Relaxed structures: PtTl on amorphous SiO2

The learned potential PET-MAD made the oxide and the electrode by melting and quenching. DFT then relaxed the atoms toward forces of 0.1 eV/Å.

A periodic stack of oxide and electrode (O68Pt28Si34Tl27), relaxed in r2SCAN:
157
Lattice="10.5 0 0 0 10.5 0 0 0 26.195" pbc="T T T"
Si 5.491 1.319 0.048
Si 2.339 7.544 0.119
O 6.614 7.928 0.175
O 1.864 5.996 0.267
Si 5.147 8.671 0.338
O 9.091 9.077 0.348
O 4.068 1.99 0.368
O 8.403 3.429 0.569
Si 7.997 8.128 1.04
Si 2.864 2.808 1.062
O 6.568 1.617 1.21
O 1.942 8.514 1.359
O 8.798 6.779 1.535
Si 7.921 2.337 1.735
O 1.856 1.858 1.885
O 4.803 8.796 1.904
O 9.027 1.185 2.1
O 3.492 3.896 2.1
O 7.469 8.827 2.39
Si 1.697 9.101 2.873
O 0.121 9.607 2.876
Si 5.964 8.968 2.976
Si 9.099 6.413 3.083
O 7.541 3.017 3.171
Si 9.693 0.374 3.371
O 2.484 10.44 3.413
Si 1.847 1.457 3.454
O 10.284 5.329 3.555
Si 3.639 3.867 3.722
O 5.953 10.422 3.652
O 7.712 5.96 3.799
O 2.301 7.892 3.799
O 0.323 1.372 4.031
O 5.695 7.776 3.999
O 5.137 3.451 4.138
O 9.765 7.538 4.122
O 2.666 2.635 4.243
O 3.319 5.366 4.28
Si 6.645 3.043 4.537
O 8.516 10.49 4.458
Si 6.941 0.094 4.937
Si 2.836 6.806 4.887
Si 10.448 6.269 4.954
O 6.693 1.634 5.375
Si 7.691 5.675 5.416
O 7.211 4.146 5.583
O 1.398 6.437 5.645
Si 5.654 7.863 5.604
O 4.046 7.444 5.839
O 6.36 9.365 5.93
O 9.239 5.825 5.975
O 6.66 6.704 6.157
Tl 10.335 2.846 7.161
Tl 2.685 10.245 7.181
Tl 4.012 3.268 7.6
Tl 9.642 9.413 7.803
Tl 6.531 1.438 8.915
Pt 1.765 3.969 9.036
Tl 8.992 5.687 9.002
Tl 1.758 6.639 9.123
Pt 1.346 1.332 9.161
Pt 9.158 1.28 9.236
Tl 5.398 8.626 9.44
Pt 3.914 0.847 9.534
Pt 2.005 9.291 9.765
Tl 5.992 4.79 9.896
Pt 10.135 8.083 10.233
Pt 7.866 9.702 10.715
Tl 0.018 3.161 11
Tl 3.521 3.098 11.25
Pt 10.409 0.137 11.277
Pt 7.887 7.029 11.271
Pt 5.809 0.69 11.616
Pt 8.182 4.408 11.691
Pt 8.232 1.725 11.943
Tl 3.396 6.78 11.854
Pt 3.497 10.119 11.958
Tl 10.422 6.064 12.182
Pt 5.804 8.553 12.261
Pt 5.908 5.846 12.536
Pt 5.971 3.153 12.701
Pt 1.577 1.567 12.799
Pt 1.279 9.322 13.111
Pt 1.83 4.315 13.175
Tl 8.955 8.976 13.164
Pt 3.833 2.236 14.109
Pt 3.794 8.642 14.12
Tl 9.748 2.033 14.312
Tl 5.979 0.452 14.37
Tl 7.45 4.602 14.578
Pt 4.261 4.88 14.588
Tl 1.654 6.879 14.63
Pt 5.873 7.157 14.9
Pt 10.11 4.8 14.997
Tl 2.25 0.29 15.345
Pt 7.576 9.076 15.514
Pt 9.672 7.422 15.578
Pt 10.07 10.082 15.668
Tl 1.94 3.664 16.03
Pt 3.643 7.033 16.451
Tl 4.684 2.438 16.815
Tl 5.8 5.387 17.14
Tl 8.171 0.906 17.216
Tl 5.525 8.877 17.387
Tl 1.201 8.639 17.494
Tl 9.181 5.537 17.578
Tl 2.201 5.773 18.474
O 3.395 9.799 19.977
O 3.406 2.145 20.173
O 4.706 4.628 20.198
O 7.93 0.483 20.29
O 5.105 7.366 20.333
O 10.017 9.177 20.442
O 5.89 2.348 20.742
Si 4.601 8.91 20.682
Si 3.017 0.692 20.793
O 5.687 10.132 20.802
O 1.407 0.631 20.934
Si 4.48 3.155 20.893
Si 6.591 0.953 21.108
Si 5.02 5.933 21.161
Si 8.679 9.828 21.156
Si 0.454 9.996 21.546
O 7.613 8.778 21.799
O 6.321 5.453 22.082
O 3.744 6.005 22.176
O 4.029 8.635 22.187
O 9.621 0.116 22.275
O 3.773 0.684 22.26
O 3.951 3.454 22.418
O 7.151 1.174 22.625
O 1.25 9.072 22.594
Si 4.181 9.892 23.186
Si 3.669 4.819 23.29
Si 7.01 8.678 23.327
O 5.762 9.73 23.625
Si 6.38 5.677 23.739
O 6.355 7.286 23.738
O 2.241 4.891 24.047
Si 7.5 1.679 24.119
O 8.492 2.958 24.112
O 8.393 8.821 24.141
Si 1.508 9.313 24.177
O 4.966 5.046 24.283
O 3.017 9.934 24.332
O 7.619 5.205 24.71
O 0.255 10.15 24.79
O 6.076 1.952 24.861
O 1.518 7.926 24.97
O 8.298 0.657 25.09
Si 9.194 9.828 25.115
O 10.258 4.679 25.249
Si 8.718 4.086 25.265
Si 1.393 4.791 25.451
O 3.935 7.762 25.956
O 1.932 3.44 26.12
O 5.273 10.22 26.078

A periodic stack of oxide and electrode (O68Pt28Si34Tl27), relaxed in r2SCAN:
157
Lattice="10.5 0 0 0 10.5 0 0 0 27.1591" pbc="T T T"
O 3.322 0.676 0.16
O 2.368 4.243 0.628
O 4.944 9.185 0.904
O 9.711 8.192 1.037
Si 6.339 8.395 1.041
Si 0.205 6.928 1.227
O 7.492 9.484 1.331
O 9.877 5.544 1.434
Si 3.921 10.338 1.377
O 9.734 0.241 1.873
O 1.364 1.985 1.903
Si 2.105 3.449 2.04
Si 8.97 9.319 1.957
O 2.653 9.531 1.993
O 6.197 7.269 2.236
O 4.666 0.946 2.305
O 9.545 2.946 2.341
Si 10.408 1.56 2.536
O 1.097 7.397 2.513
Si 10.023 4.475 2.648
O 3.475 3.205 2.856
O 3.619 7.185 2.891
O 1.122 4.362 2.959
Si 2.386 8.254 2.95
Si 5.096 7.586 3.378
Si 4.215 1.919 3.507
O 8.738 8.797 3.48
O 5.188 9.228 3.662
O 9.247 5.211 3.82
O 0.116 1.103 4.096
O 5.445 2.539 4.378
O 2.28 8.916 4.428
O 3.269 1.03 4.472
O 8.172 2.582 4.589
O 6.894 4.842 4.951
O 5.344 7.284 4.985
Si 6.715 3.199 5.076
Si 8.48 8.661 5.075
Si 8.428 5.448 5.172
Si 5.469 8.933 5.263
Si 2.842 10.192 5.282
O 8.524 7.058 5.453
Si 0.004 0.5 5.599
O 7.023 9.25 5.598
O 9.604 9.641 5.737
O 1.517 0.153 6.129
O 4.229 9.656 6.053
Si 8.719 2.829 6.151
O 9.155 4.422 6.259
O 9.82 1.702 6.512
O 7.115 2.813 6.664
Tl 4.253 4.92 7.514
Tl 2.085 6.978 8.418
Tl 2.975 1.884 8.482
Tl 7.991 7.322 8.596
Tl 7.482 0.43 8.879
Tl 0.364 3.959 9.278
Tl 0.57 9.909 9.28
Tl 4.91 9.287 9.945
Pt 0.023 7.407 10.334
Tl 7.952 4.299 10.391
Tl 4.817 6.019 10.368
Pt 2.709 0.36 10.913
Pt 2.353 2.962 11.015
Pt 2.058 5.607 11.05
Pt 2.561 8.222 10.997
Pt 8.839 9.626 10.991
Pt 0.019 1.48 11.103
Tl 5.035 1.995 11.204
Pt 8.076 7.066 11.343
Pt 7.804 1.653 11.39
Pt 10.01 5.544 12.226
Pt 4.012 4.351 12.608
Tl 6.619 9.182 12.668
Pt 6.657 3.706 12.821
Pt 6.011 6.354 12.796
Tl 0.048 8.291 13.072
Pt 9.4 3.133 13.201
Pt 9.192 0.37 13.346
Pt 1.412 4.062 13.267
Tl 1.647 1.016 13.48
Tl 3.33 7.211 13.508
Tl 5.922 1.762 14.532
Tl 8.309 5.374 14.63
Pt 3.423 2.879 14.803
Pt 5.2 4.917 14.999
Pt 6.428 7.288 15.297
Pt 7.278 9.928 15.269
Pt 2.378 5.349 15.412
Tl 4.634 9.363 15.606
Pt 9.87 9.461 15.574
Pt 9.381 1.656 15.666
Pt 0.081 3.981 15.674
Pt 2.037 9.68 15.77
Tl 0.757 7.242 16.195
Pt 1.508 1.718 16.327
Pt 4.156 1.322 16.916
Pt 7.106 1.548 17.027
Tl 4.291 6.643 17.263
Tl 8.075 7.995 17.397
Tl 5.454 3.686 17.482
Tl 8.675 3.879 17.69
Tl 2.154 3.988 17.926
Tl 9.689 0.417 18.131
Tl 2.376 10.329 18.507
Tl 5.87 10.2 18.784
O 10.434 3.544 20.051
O 2.23 2.47 20.878
O 5.856 6.006 20.906
O 4.71 1.26 20.995
Si 0.645 2.52 21.16
O 8.341 4.637 21.249
O 10.309 8.733 21.18
O 0.044 1.028 21.258
Si 9.953 4.555 21.285
Si 3.696 2.476 21.522
O 4.404 3.9 21.494
O 0.015 6.072 21.477
Si 7.287 5.788 21.706
O 8.152 7.152 21.771
Si 9.755 7.42 21.976
Si 10.447 10.124 22.05
Si 5.044 5.231 22.135
O 0.198 3.557 22.372
Si 4.657 0.586 22.503
O 3.909 9.655 22.595
O 9.066 10.1 22.939
O 3.63 1.795 23.021
O 6.461 5.145 23.002
O 3.885 5.895 23.019
O 1.28 9.977 22.962
O 6.037 0.639 23.334
O 9.915 7.765 23.586
Si 2.642 9.424 23.617
O 2.529 7.863 24.011
Si 8.958 8.982 24.142
O 10.181 1.897 24.379
Si 3.588 6.697 24.399
O 7.528 8.261 24.377
O 4.984 7.4 24.839
O 2.996 10.252 24.945
Si 6.144 0.785 24.963
O 7.616 1.363 25.354
Si 6.249 8.245 25.372
O 9.382 9.916 25.424
Si 9.221 1.059 25.455
O 4.859 1.645 25.473
O 2.96 5.68 25.51
O 2.141 2.145 25.565
Si 0.586 2.584 25.604
O 5.91 9.812 25.582
Si 3.34 1.088 25.78
O 0.685 4.203 25.798
Si 1.797 5.165 26.546
O 10.064 1.799 26.687
O 6.644 7.627 26.814
O 1.149 6.558 27.109

A periodic stack of oxide and electrode (O68Pt28Si34Tl27), relaxed in r2SCAN:
157
Lattice="10.5 0 0 0 10.5 0 0 0 27.3674" pbc="T T T"
Si 2.875 5.605 0.149
Si 1.57 9.814 0.449
O 0.557 2.332 0.473
O 1.305 5.761 0.566
Si 0.263 7.012 0.591
O 1.078 8.36 0.899
O 3.711 4.79 1.297
O 6.192 8.596 1.271
Si 3.841 3.161 1.454
O 1.588 0.288 1.735
O 9.614 6.906 1.709
Si 1.147 1.842 1.92
O 5.111 2.537 2.223
O 2.487 2.693 2.219
O 6.917 0.484 2.384
Si 6.708 9.355 2.601
Si 6.195 1.757 3.136
O 0.019 1.997 3.077
O 8.114 8.646 3.099
Si 9.244 7.454 3.183
O 5.42 9.182 3.588
O 7.133 2.947 3.731
O 8.656 6.165 3.962
O 0.155 7.817 3.952
O 3.114 0.265 4.317
O 5.557 1.066 4.46
Si 10.295 2.465 4.628
O 10.35 4.097 4.615
Si 4.654 10.217 4.583
O 4.445 4.803 4.791
O 2.102 6.037 5.005
Si 9.368 5.294 5.127
Si 7.508 3.135 5.312
Si 0.957 7.187 5.251
O 1.014 1.747 5.424
O 8.846 2.126 5.371
Si 2.504 1.106 5.607
O 3.531 2.356 5.824
O 8.117 4.556 5.845
Si 3.531 5.805 5.786
Si 4.533 3.611 5.956
O 10.248 6.343 6.02
O 1.674 8.391 6.037
O 4.55 9.521 6.019
O 6.09 3.102 6.157
O 3.914 7.229 6.397
Si 3.179 8.814 6.706
O 2.484 0.076 6.863
O 3.773 4.657 7.018
Tl 6.58 6.193 8.317
Tl 0.432 0.425 8.444
Tl 9.306 8.18 8.706
Tl 0.965 4.741 8.791
Tl 6.651 10.202 8.922
Tl 3.979 1.895 9.028
Tl 3.139 8.407 9.286
Pt 1.358 2.308 10.19
Pt 1.986 6.452 10.841
Pt 2.713 0.176 10.858
Pt 7.232 5.551 10.972
Pt 9.738 6.574 10.961
Pt 7.455 8.149 10.973
Tl 4.668 6.252 11.234
Pt 5.066 9.221 11.163
Tl 0.494 9.068 11.511
Pt 7.31 0.243 11.619
Tl 6.516 3.005 11.583
Pt 0.533 4.347 11.688
Tl 9.601 1.882 11.868
Pt 4.701 1.123 12.435
Tl 2.793 3.02 12.514
Pt 3.072 9.181 13.036
Tl 8.894 5.063 13.261
Tl 2.264 6.591 13.612
Tl 5.723 8.209 13.835
Pt 8.725 0.172 13.97
Pt 4.979 5.645 13.97
Pt 0.883 10.465 14.059
Tl 9.692 8.037 14.251
Pt 6.138 0.337 14.485
Pt 5.123 2.93 14.464
Pt 7.872 2.596 14.557
Pt 3.413 0.569 14.893
Tl 0.785 2.478 14.931
Pt 2.858 4.324 15.014
Pt 7.132 5.031 15.293
Pt 2.245 8.716 15.65
Pt 7.59 9.041 15.905
Pt 9.542 4.216 16.028
Pt 0.855 6.165 15.994
Tl 9.398 0.575 16.649
Pt 8.777 6.741 16.663
Pt 3.296 2.413 16.815
Pt 5.024 4.47 16.81
Pt 6.067 7.017 16.788
Tl 4.916 9.645 16.9
Tl 3.365 6.624 17.019
Tl 6.46 2.02 17.06
Tl 0.247 8.295 17.771
Tl 1.043 3.924 17.933
Tl 2.131 0.244 17.959
Tl 7.695 4.778 18.452
Tl 7.458 8.327 18.922
Tl 4.037 3.578 19.336
O 7.88 1.608 20.205
O 10.238 2.669 20.737
O 10.335 0.007 20.765
Si 9.364 1.313 20.948
O 0.386 7.759 21.06
O 0.939 5.069 21.35
O 5.966 0.302 21.502
Si 7.096 1.464 21.674
Si 0.092 9.219 21.767
Si 0.229 3.686 21.89
Si 0.938 6.556 22.039
O 8.57 1.17 22.387
O 2.415 7.045 22.53
O 9.178 9.037 22.5
O 4.073 9.13 22.581
O 6.413 2.559 22.686
O 9.475 4.154 22.836
O 1.392 9.435 22.758
Si 5.348 10.08 22.842
O 1.21 2.81 22.85
Si 2.694 8.514 23.196
O 10.474 6.478 23.352
O 6.638 9.298 23.425
O 4.888 0.779 23.844
Si 8.22 9.179 23.771
Si 5.783 2.116 24.142
Si 9.899 5.134 24.077
Si 1.136 2.916 24.472
O 8.346 7.819 24.575
O 8.712 10.385 24.716
O 4.947 3.302 24.838
O 0.669 4.438 24.813
O 2.869 8.358 24.804
O 2.543 2.483 25.085
O 8.702 5.395 25.128
O 6.88 1.683 25.235
O 0.051 1.964 25.165
Si 8.579 6.869 25.822
Si 7.859 0.594 25.889
Si 3.69 3.296 25.86
O 3.144 4.785 26.14
O 5.181 8.5 26.095
Si 3.589 8.392 26.266
O 10.004 7.131 26.536
Si 10.391 1.42 26.674
O 7.197 9.889 26.704
O 0.536 10.438 26.741
O 7.344 7.147 26.824
O 8.807 1.362 26.937
Si 6.474 8.508 27.062
O 3.018 9.655 27.106
O 3.39 7.086 27.19
O 3.968 2.587 27.291

A periodic stack of oxide and electrode (O68Pt28Si34Tl27), relaxed in r2SCAN:
157
Lattice="10.5 0 0 0 10.5 0 0 0 26.5557" pbc="T T T"
Si 7.863 4.239 0.12
O 6.594 5.241 0.087
Si 5.051 5.647 0.37
O 3.179 2.244 0.624
O 0.627 3.022 0.551
O 9.238 4.967 0.564
O 9.229 9.793 0.949
O 1.249 5.532 1.14
O 7.653 3.026 1.181
Si 0.09 4.396 1.236
O 4.899 7.028 1.211
Si 3.891 8.292 1.202
O 4.425 4.484 1.294
Si 4.044 2.998 1.751
O 2.457 7.826 1.786
O 10.3 7.582 1.873
O 5.381 2.122 1.976
Si 1.228 6.845 2.099
O 4.506 9.469 2.119
Si 9.662 9 2.289
Si 6.863 2.517 2.498
O 10.295 4.193 2.828
O 3.092 3.147 3.049
O 8.312 8.912 3.178
O 0.318 9.689 3.195
O 7.702 1.336 3.276
O 6.648 3.682 3.624
O 1.228 6.282 3.634
O 7.554 6.397 3.589
O 0.975 1.596 3.72
Si 4.786 9.629 3.684
O 5.206 0.634 4.125
Si 0.385 4.981 4.129
Si 7.385 7.964 4.075
O 5.893 8.546 4.145
Si 2.104 2.656 4.21
Si 0.451 0.23 4.418
O 3.386 9.496 4.498
Si 8.141 1.167 4.86
O 1.378 3.94 4.883
O 9.496 0.381 5.061
O 9.66 5.435 5.089
Si 8.156 6.019 5.089
Si 6.873 3.538 5.229
O 2.981 1.795 5.256
O 8.243 2.681 5.44
Si 3.005 0.183 5.563
O 8.005 7.587 5.579
Si 5.521 1.019 5.693
O 1.413 10.342 5.697
O 7.031 0.42 5.814
O 5.65 2.643 5.852
O 7.141 5 5.85
O 4.342 0.258 6.559
Tl 4.674 7.035 7.942
Tl 2.696 4.127 8.05
Tl 1.175 7.84 8.013
Tl 9.267 10.188 8.503
Tl 9.949 3.618 8.652
Tl 6.029 3.769 8.915
Tl 7.734 6.9 9.459
Tl 4.421 10.289 10.21
Tl 1.532 1.607 10.287
Pt 4.034 2.554 10.444
Pt 3.846 5.328 10.368
Pt 2.6 7.782 10.383
Pt 10.198 8.031 10.463
Pt 8.191 4.43 10.558
Pt 5.299 7.765 10.601
Tl 7.464 1.508 10.735
Tl 0.933 5.443 10.815
Pt 7.664 9.142 11.049
Pt 9.909 0.14 11.285
Pt 9.929 2.822 11.797
Pt 6.013 5.323 11.942
Pt 5.82 2.698 12.609
Tl 8.938 6.797 12.623
Tl 1.319 8.923 12.63
Tl 3.078 3.831 12.721
Pt 6.29 0.012 12.928
Tl 3.833 7.006 12.976
Pt 1.125 1.157 13.121
Pt 6.442 7.879 13.177
Pt 8.105 4.209 13.332
Tl 3.759 0.611 13.447
Pt 0.51 4.672 13.551
Tl 8.844 10.374 13.959
Pt 1.586 6.856 14.56
Pt 9.672 2.477 14.66
Tl 6.08 5.199 14.787
Pt 7.035 2.062 14.977
Pt 1.789 2.899 15.107
Pt 4.503 2.955 15.107
Pt 9.408 6.053 15.24
Pt 7.706 8.369 15.581
Pt 5.643 10.18 15.612
Pt 0.611 0.487 15.718
Pt 5.134 7.573 15.684
Pt 10.309 8.49 15.776
Tl 2.645 8.818 16.119
Pt 3.24 0.897 16.226
Tl 3.07 5.129 16.323
Tl 8.552 3.784 16.778
Tl 5.776 1.782 17.575
Tl 8.829 10.211 17.611
Tl 7.234 6.593 17.674
Tl 1.165 2.249 17.805
Tl 0.358 6.463 17.754
Tl 5.192 9.095 18.287
O 5.221 4.316 19.5
O 2.939 2.52 20.446
O 7.785 3.522 20.508
Si 4.016 3.8 20.543
O 0.102 3.581 20.622
Si 6.358 4.308 20.741
O 2.703 4.818 20.712
O 9.333 1.315 20.923
Si 1.702 3.52 21.023
O 0.215 9.38 20.963
Si 9.176 2.926 21.156
O 6.7 5.814 21.259
O 8.917 7.231 21.309
O 5.19 3.636 21.724
Si 10.055 0.169 21.797
Si 9.907 8.329 21.956
Si 7.71 6.616 22.232
O 1.636 3.237 22.621
O 9.093 9.622 22.639
O 8.992 3.125 22.749
O 0.573 0.838 22.864
O 7.112 7.896 23.017
O 0.287 7.547 23.07
O 8.273 5.598 23.345
O 2.537 5.475 23.402
Si 1.575 4.259 23.849
Si 8.989 4.262 23.893
O 3.69 7.742 23.897
O 5.404 9.746 24.07
O 0.035 4.62 24.216
Si 6.736 8.774 24.319
Si 0.829 0.398 24.406
O 1.484 9.426 24.412
Si 3.064 6.42 24.581
Si 0.732 8 24.573
Si 4.541 8.647 24.922
O 9.946 0.387 25.237
O 1.789 1.345 25.241
O 8.168 3.705 25.169
O 2.269 3.792 25.223
O 7.762 9.589 25.222
O 1.693 6.94 25.307
O 5.901 7.789 25.33
O 9.935 8.224 25.504
O 4.125 5.765 25.596
Si 9.207 9.622 25.899
Si 1.937 2.592 26.234
O 3.722 8.949 26.279

A periodic stack of oxide and electrode (O68Pt28Si34Tl27), relaxed in r2SCAN:
157
Lattice="10.5 0 0 0 10.5 0 0 0 27.19" pbc="T T T"
O 5.17 4.32 0.09
Si 0.186 5.981 0.236
O 0.808 1.694 0.442
Si 10.374 3.04 0.604
O 4.029 7.948 0.644
O 6.801 9.516 0.739
O 0.42 4.521 0.919
O 0.36 9.621 0.925
O 10.229 7.073 1.354
Si 5.081 5.04 1.516
O 3.591 5.643 1.733
O 6.325 6.154 1.654
O 9.291 2.809 1.805
Si 3.415 7.259 1.955
Si 0.449 8.392 1.984
Si 6.962 10.03 2.232
O 5.864 0.768 2.274
O 1.955 7.87 2.271
O 8.464 0.083 2.517
O 5.665 4.237 2.854
O 8.327 4.928 3.129
Si 6.802 5.444 3.074
O 4.315 7.57 3.231
Si 9.106 3.512 3.255
O 6.685 8.845 3.326
O 10.272 8.948 3.374
Si 5.05 1.012 3.624
Si 9.546 10.379 3.721
O 0.242 1.006 3.89
O 3.705 1.864 3.946
O 0.07 3.63 3.984
Si 5.628 7.844 4.098
O 4.604 10.033 4.118
O 8.24 2.582 4.25
O 6.489 6.46 4.293
O 6.107 1.514 4.729
Si 0.438 2.316 4.885
O 8.665 0.094 5.099
Si 3.244 1.69 5.533
Si 8.449 1.66 5.59
O 1.866 2.474 5.596
O 4.999 8.173 5.613
Si 4.476 9.707 5.716
O 3.095 0.089 5.984
O 9.898 2.159 6.129
Si 5.856 1.488 6.336
O 4.439 2.297 6.509
Tl 10.011 7.204 6.738
O 5.563 10.431 6.704
O 7.352 1.917 6.786
Tl 7.136 7.638 8.228
Tl 9.497 9.976 8.768
Tl 1.341 2.996 8.991
Tl 1.763 7.214 9.029
Tl 9.119 5.026 9.052
Tl 2.704 10.443 9.472
Tl 4.401 4.846 9.655
Tl 6.359 0.632 10.178
Pt 6.746 5.927 10.378
Tl 5.016 8.227 10.599
Pt 8.447 8.015 10.842
Pt 0.464 9.145 11.076
Pt 0.061 6.498 11.176
Pt 0.755 1.292 11.267
Pt 10.315 3.833 11.265
Pt 2.228 4.976 11.331
Pt 8.824 0.172 11.506
Pt 2.608 7.605 11.717
Tl 7.88 2.837 11.947
Tl 3.339 2.63 12.053
Pt 8.243 5.622 12.561
Pt 5.204 10.46 12.777
Tl 2.515 10.053 12.975
Tl 7.302 8.514 13.217
Tl 5.576 5.261 13.264
Pt 5.6 2.483 13.435
Pt 4.674 7.884 13.548
Pt 0.245 5.179 13.691
Tl 0.116 7.979 13.724
Tl 0.405 2.219 13.809
Pt 2.853 5.852 13.77
Pt 7.603 0.674 13.934
Pt 8.606 3.761 14.695
Pt 3.116 1.497 14.851
Pt 8.728 6.494 15.133
Pt 0.908 10.175 15.274
Pt 2.021 3.906 15.351
Pt 8.744 9.166 15.625
Pt 4.545 3.504 15.842
Tl 2.569 8.106 15.814
Tl 5.229 10.379 15.793
Pt 9.323 1.327 15.852
Pt 6.414 7.829 15.901
Pt 6.83 2.262 16.037
Pt 4.318 6.127 16.041
Pt 6.722 4.995 16.155
Tl 10.231 4.658 16.778
Tl 1.443 1.692 17.309
Tl 0.001 9.048 17.817
Tl 7.829 0.488 18.058
Tl 2.861 4.769 18.102
Tl 8.102 6.746 18.1
Tl 4.938 7.708 18.383
Tl 5.707 3.249 18.464
O 8.232 4.156 20.038
O 0.133 5.504 20.349
O 0.183 2.769 20.384
Si 9.798 4.113 20.628
O 1.367 0.339 21.311
O 1.403 7.969 21.365
Si 0.474 1.706 21.605
Si 7.672 4.489 21.589
Si 0.833 6.407 21.558
O 7.55 6.101 21.736
O 8.505 8.546 21.685
O 9.481 0.98 21.805
O 1.977 5.356 22.074
O 6.35 3.775 22.169
O 9.159 4.053 22.184
Si 1.274 9.424 22.17
Si 8.969 9.996 22.34
Si 8.571 7.115 22.496
O 10.107 6.612 22.576
O 1.261 2.732 22.699
O 3.769 3.523 22.947
O 10.364 9.482 23.016
Si 2.221 4.057 23.052
O 7.581 10.313 23.084
Si 5.326 3.229 23.329
O 2.338 9.609 23.375
O 5.673 1.641 23.558
Si 6.97 0.852 24.134
O 8.143 7.052 24.053
O 8.171 1.907 24.473
O 1.973 4.811 24.515
O 5.624 3.956 24.732
O 1.448 7.595 24.681
Si 1.913 9.169 24.883
Si 2.171 6.243 25.283
O 6.722 0.013 25.5
O 3.748 6.606 25.455
Si 8.28 6.694 25.622
O 0.886 10.197 25.647
O 3.267 9.201 25.753
O 5.713 8.203 25.868
Si 8.511 2.126 26.034
O 7.189 5.557 26.029
Si 6.335 4.188 26.155
O 9.671 6.064 26.172
Si 4.187 7.967 26.236
O 9.691 3.185 26.321
O 8.195 8.188 26.273
Si 6.903 9.156 26.381
O 7.177 2.862 26.625
O 9.124 0.717 26.668
O 1.653 6.251 26.818
Si 0.191 0.288 27.007

A periodic stack of oxide and electrode (O68Pt28Si34Tl27), relaxed in r2SCAN:
157
Lattice="10.5 0 0 0 10.5 0 0 0 25.1721" pbc="T T T"
Si 6.367 4.975 0.252
O 8.766 2.759 0.434
Si 3.622 6.117 0.382
O 2.766 4.784 0.788
O 5.138 5.822 0.809
Si 3.815 0.421 0.875
Si 0.126 7.271 0.867
O 9.009 7.461 0.902
O 5.157 9.97 0.879
O 7.756 10.143 0.938
O 0.395 5.679 0.981
O 0.717 3.008 1.239
O 3.183 7.441 1.17
O 2.521 10.016 1.202
O 7.549 5.168 1.35
Si 1.347 4.499 1.513
Si 9.723 2.519 1.714
Si 8.165 6.537 1.932
O 3.919 1.588 2.008
O 0.882 8.131 2.039
Si 2.439 8.611 1.978
O 9.578 0.964 2.256
Si 8.081 0.277 2.384
O 7.129 1.557 2.616
O 6.973 7.397 2.601
O 9.248 3.515 2.894
O 9.301 6.26 3.037
O 1.439 4.561 3.133
O 5.427 3.419 3.331
O 3.216 8.94 3.385
Si 4.235 2.249 3.468
O 7.729 9.707 3.575
O 3.242 6.442 3.814
Si 6.536 2.319 3.911
Si 7.079 8.247 3.973
O 2.859 2.656 4.215
O 5.271 1.355 4.434
Si 3.917 7.859 4.383
Si 9.224 3.539 4.51
Si 1.65 3.704 4.498
Si 9.438 6.5 4.616
O 5.518 8.19 4.551
O 7.81 2.744 4.854
O 0.231 2.983 4.921
O 0.51 6.908 4.897
Si 2.083 6.428 5.034
O 8.209 7.548 4.962
O 9.114 5.01 5.196
O 2.034 4.887 5.575
O 2.972 7.659 5.772
Tl 1.72 10.091 7.148
Tl 5.1 5.907 7.379
Tl 2.871 2.568 7.809
Tl 6.141 2.785 7.837
Tl 9.985 7.783 8.082
Tl 9 4.353 8.277
Tl 9.333 0.901 8.457
Tl 4.035 9.556 9.642
Pt 4.55 4.351 9.822
Pt 4.146 6.94 9.802
Pt 1.135 9.642 9.875
Pt 1.467 7.038 9.964
Pt 4.35 1.635 10.052
Pt 1.535 1.733 10.118
Pt 7.051 1.607 10.155
Tl 6.904 7.175 10.157
Tl 1.772 4.418 10.302
Pt 7.167 4.344 10.556
Pt 9.613 2.795 10.701
Pt 9.641 5.509 10.713
Pt 9.43 8.143 10.854
Tl 9.017 0.286 11.622
Tl 5.405 0.234 12.421
Tl 1.907 0.059 12.471
Tl 4.788 3.553 12.458
Tl 4.512 7.23 12.585
Pt 7.393 8.503 12.634
Pt 7.365 2.479 12.689
Tl 0.938 7.245 12.708
Pt 2.666 5.187 12.994
Tl 7.975 5.808 12.961
Tl 0.342 3.587 13.212
Pt 9.96 9.386 13.705
Pt 7.57 0.181 14.435
Pt 5.612 8.763 14.635
Pt 5.372 1.946 14.745
Pt 6.889 4.171 14.821
Pt 3.369 10.183 14.848
Pt 9.083 2.36 14.859
Pt 0.823 0.836 14.97
Pt 4.249 4.757 15.206
Pt 3.24 7.384 15.204
Pt 9.409 5.25 15.291
Pt 8.34 7.897 15.273
Pt 0.504 7.539 15.421
Tl 2.827 2.475 15.491
Pt 1.581 5.072 15.57
Tl 6.157 6.5 16.025
Tl 9.279 10.287 16.65
Tl 5.342 10.474 16.902
Tl 7.238 2.561 17.04
Tl 1.96 9.31 17.106
Tl 0.034 3.418 17.272
Tl 3.167 5.841 17.807
Tl 9.503 6.942 17.83
O 7.328 9.959 19.416
O 9.174 1.339 19.69
O 1.58 1.657 19.797
O 6.428 7.138 19.803
O 4.193 2.385 20.052
O 6.744 2.132 20.189
Si 7.729 0.847 20.268
O 1.16 5.519 20.332
Si 6.838 8.64 20.283
Si 0.059 1.724 20.436
O 5.62 4.597 20.493
Si 2.841 1.953 20.819
Si 5.511 2.992 20.793
Si 6.258 6.001 21.028
O 10.382 3.23 21.083
Si 1.104 4.249 21.426
O 5.788 9.353 21.36
O 0.167 0.559 21.539
O 2.906 7.151 21.53
O 7.97 8.434 21.477
O 2.39 3.292 21.634
O 7.707 5.559 21.641
Si 1.413 6.574 21.59
O 3.18 0.738 21.838
O 7.743 0.462 21.877
O 0.453 7.825 21.924
O 5.354 6.781 22.141
O 5.323 2.759 22.41
Si 7.116 9.529 22.37
O 1.156 5.333 22.665
Si 3.966 7.41 22.727
Si 0.079 0.358 23.114
O 7.716 2.77 23.193
Si 8.283 5.626 23.161
O 3.796 8.982 23.197
Si 10.16 8.07 23.324
Si 3.069 10.451 23.252
O 8.971 7.03 23.42
O 9.594 9.601 23.436
O 9.375 4.491 23.629
O 1.503 10.319 23.617
O 10.173 1.799 23.726
Si 6.222 2.537 23.738
O 6.775 9.173 23.901
Si 9.074 2.947 24.027
O 3.573 6.463 23.98
O 6.958 5.595 24.069
O 6.253 1.069 24.356
O 3.635 0.873 24.488
O 0.637 7.8 24.597
O 5.865 3.494 25.003
Si 6.479 10.194 25.135
